Relaxed structures: P-3m1 Ba5Nb4O15(0001) on P-3m1 TiS2(0001)

1 cell of Ba5Nb4O15(0001) on 3 of TiS2(0001), with [2-1-10] along [1-100]; the film is strained by +2.1% and +2.1% in the plane and −1.3% along its normal. The learned potential PET-MAD placed the film on the substrate, for up to three pairs of terminations. DFT then relaxed up to 6 Å on each side of the interface, with the rest of the substrate held and the rest of the film rigid, and the same atoms of each slab alone.

The interface (10 Ba, 8 Nb, 30 O, 24 S and 12 Ti atoms), relaxed in r2SCAN+rVV10:
84
Lattice="0 5.9101 0 -5.1183 -2.955 0 0 0 57.6" pbc="T T F"
S -1.708 0.979 6.769
S -3.414 3.934 6.769
S -0.002 3.934 6.769
Ti -3.417 -0.013 8.181
Ti -1.711 2.942 8.181
Ti -0.005 5.897 8.181
S -3.414 1.965 9.585
S -0.002 1.965 9.585
S -1.708 4.92 9.585
S -3.412 -1.97 12.495
S -1.706 0.985 12.495
S 0 3.94 12.495
Ti -3.412 0 13.902
Ti 0 0 13.902
Ti -1.706 2.955 13.902
S -1.706 -0.985 15.309
S -3.412 1.97 15.309
S 0 1.97 15.309
S -3.412 -1.97 18.219
S -1.706 0.985 18.219
S 0 3.94 18.219
Ti -3.412 0 19.626
Ti 0 0 19.626
Ti -1.706 2.955 19.626
S -1.706 -0.985 21.032
S -3.412 1.97 21.032
S 0 1.97 21.032
S -5.111 0.975 23.97
S -1.698 0.974 23.966
S -3.405 3.93 23.97
Ti -3.401 -0.007 25.371
Ti -5.113 2.947 25.371
Ti -1.698 2.939 25.369
S -5.103 -0.993 26.783
S -3.409 1.964 26.784
S -1.698 4.906 26.782
Ba -1.688 0.944 29.628
O -4.082 -0.356 29.892
O -4.484 2.469 29.891
O -1.612 3.664 29.89
Nb -5.099 0.941 30.694
Ba -3.393 3.896 31.904
O -0.924 -0.524 32.168
O -3.333 1.012 32.167
O -0.799 2.329 32.167
Nb -1.687 0.94 33.2
O -5.095 -2.018 34.411
O -2.538 -0.539 34.411
Ba -5.099 0.941 34.412
O -2.536 2.416 34.412
Nb -3.393 3.894 35.637
O -4.217 -0.573 36.649
O -4.228 2.457 36.649
O -1.728 3.887 36.649
Ba -1.687 0.941 36.837
Nb -5.1 0.94 38.106
O -3.439 0.963 38.913
O -0.787 2.444 38.914
O -0.832 5.319 38.915
Ba -3.394 3.897 39.372
Ba -1.687 0.94 41.048
O -4.245 -0.483 41.504
O -4.293 2.391 41.505
O -1.639 3.868 41.503
Nb -5.099 0.94 42.312
Ba -3.392 3.896 43.583
O -3.346 0.946 43.769
O -0.848 2.374 43.769
O -0.86 5.405 43.771
Nb -1.687 0.939 44.782
O -5.095 -2.018 46.007
O -2.538 -0.539 46.007
Ba -5.099 0.941 46.008
O -2.536 2.416 46.008
Nb -3.393 3.896 47.223
O -4.136 -0.55 48.258
O -4.292 2.512 48.255
O -1.749 3.804 48.259
Ba -1.684 0.946 48.516
Nb -5.098 0.946 49.734
O -3.468 1.205 50.53
O -0.563 2.357 50.53
O -1.023 5.177 50.533
Ba -3.393 3.909 50.772

The strained slab of P-3m1 Ba5Nb4O15(0001) alone (10 Ba, 8 Nb and 30 O atoms), relaxed in r2SCAN+rVV10:
48
Lattice="0 5.9101 0 -5.1183 -2.955 0 0 0 34.56" pbc="T T F"
Ba -1.681 0.936 6.74
O -4.073 -0.358 6.959
O -4.485 2.464 6.957
O -1.605 3.65 6.959
Nb -5.094 0.935 7.763
Ba -3.388 3.89 8.976
O -0.925 -0.528 9.233
O -3.324 1.009 9.233
O -0.793 2.317 9.234
Nb -1.682 0.933 10.278
O -5.09 -2.025 11.482
O -2.534 -0.546 11.482
Ba -5.095 0.933 11.483
O -2.532 2.408 11.483
Nb -3.389 3.887 12.707
O -4.213 -0.581 13.719
O -4.224 2.45 13.72
O -1.724 3.88 13.72
Ba -1.683 0.934 13.907
Nb -5.096 0.933 15.176
O -3.435 0.955 15.984
O -0.782 2.437 15.985
O -0.828 5.312 15.986
Ba -3.39 3.889 16.442
Ba -1.683 0.933 18.119
O -4.241 -0.49 18.575
O -4.289 2.384 18.576
O -1.635 3.861 18.574
Nb -5.095 0.932 19.383
Ba -3.388 3.889 20.653
O -3.342 0.939 20.839
O -0.843 2.367 20.839
O -0.856 5.398 20.841
Nb -1.682 0.931 21.852
O -5.09 -2.025 23.078
O -2.534 -0.546 23.078
Ba -5.095 0.933 23.079
O -2.532 2.408 23.078
Nb -3.389 3.889 24.293
O -4.132 -0.558 25.329
O -4.287 2.505 25.326
O -1.745 3.797 25.33
Ba -1.68 0.939 25.586
Nb -5.094 0.939 26.805
O -3.464 1.198 27.601
O -0.559 2.35 27.6
O -1.019 5.17 27.604
Ba -3.388 3.902 27.843
